Relaxed point defects in Pd3Se4Cs2 (Fmmm)

Each is one defect in a periodic cell, named by the atoms that it adds and removes. Nearby atoms may have rearranged, and its site needn't be the most stable one. Unless it was free, the lattice is the bulk crystal's, which may come from another functional.

One Se vacancy (Cs16Pd24Se31), relaxed in r2SCAN:
71
Lattice="6.552 11.1624 0 0 -22.3248 0 0 11.1624 -14.5533" pbc="T T T"
Pd 1.623 -2.887 -14.502
Pd 4.902 -2.816 -14.516
Pd 3.309 0 -14.506
Pd 1.686 2.772 -14.504
Pd 0 5.541 -14.511
Pd 1.65 8.346 -14.516
Pd 4.929 8.275 -14.502
Pd 3.243 11.162 -14.506
Pd 4.866 13.934 -14.504
Se 0 -3.957 -12.926
Se 3.259 -1.9 -12.903
Se 3.444 1.933 -12.934
Se 0 3.662 -12.899
Se 0 7.431 -12.914
Se 3.293 9.263 -12.903
Se 3.108 13.095 -12.934
Cs 0 -11.142 -12.325
Cs 3.274 -5.617 -12.306
Cs 0 -0.049 -12.329
Cs 3.278 5.546 -12.306
Cs 0 -5.527 -9.488
Cs 3.275 0.036 -9.542
Cs 0 5.606 -9.522
Cs 3.277 11.198 -9.542
Se 0 -13.006 -8.885
Se 0 -9.249 -8.896
Se 3.278 -7.42 -8.881
Se 3.279 -3.681 -8.879
Se 0 -1.846 -8.883
Se 0 1.896 -8.881
Se 3.274 3.742 -8.881
Se 3.273 7.481 -8.879
Pd 1.638 -13.92 -7.268
Pd 0 -11.127 -7.28
Pd 1.638 -8.34 -7.273
Pd 4.914 -8.346 -7.268
Pd 3.277 -5.551 -7.264
Pd 1.639 -2.763 -7.267
Pd 4.914 -2.757 -7.268
Pd 0 0.025 -7.268
Pd 1.638 2.816 -7.268
Pd 4.914 2.823 -7.273
Pd 3.275 5.611 -7.264
Pd 4.913 8.399 -7.267
Se 0 -12.99 -5.658
Se 0 -9.261 -5.66
Se 3.274 -7.429 -5.654
Se 3.277 -3.678 -5.651
Se 0 -1.848 -5.653
Se 0 1.896 -5.655
Se 3.278 3.733 -5.654
Se 3.275 7.485 -5.651
Cs 0 -16.701 -5.046
Cs 3.274 -11.133 -5.02
Cs 0 -5.558 -5.008
Cs 3.279 0.029 -5.02
Cs 0 -11.197 -2.215
Cs 3.246 -5.598 -2.236
Cs 0 -0.078 -2.233
Cs 3.306 5.564 -2.236
Se 0 -18.656 -1.743
Se 0 -14.927 -1.583
Se 3.264 -9.33 -1.594
Se 0 -3.741 -1.572
Se 3.288 1.832 -1.594
Se 3.234 -13.054 -1.546
Se 0 -7.518 -1.544
Se 3.318 -1.891 -1.546
Pd 1.531 -19.518 -0.14
Pd 0 -16.922 -0.116
Pd 5.021 -8.355 -0.14
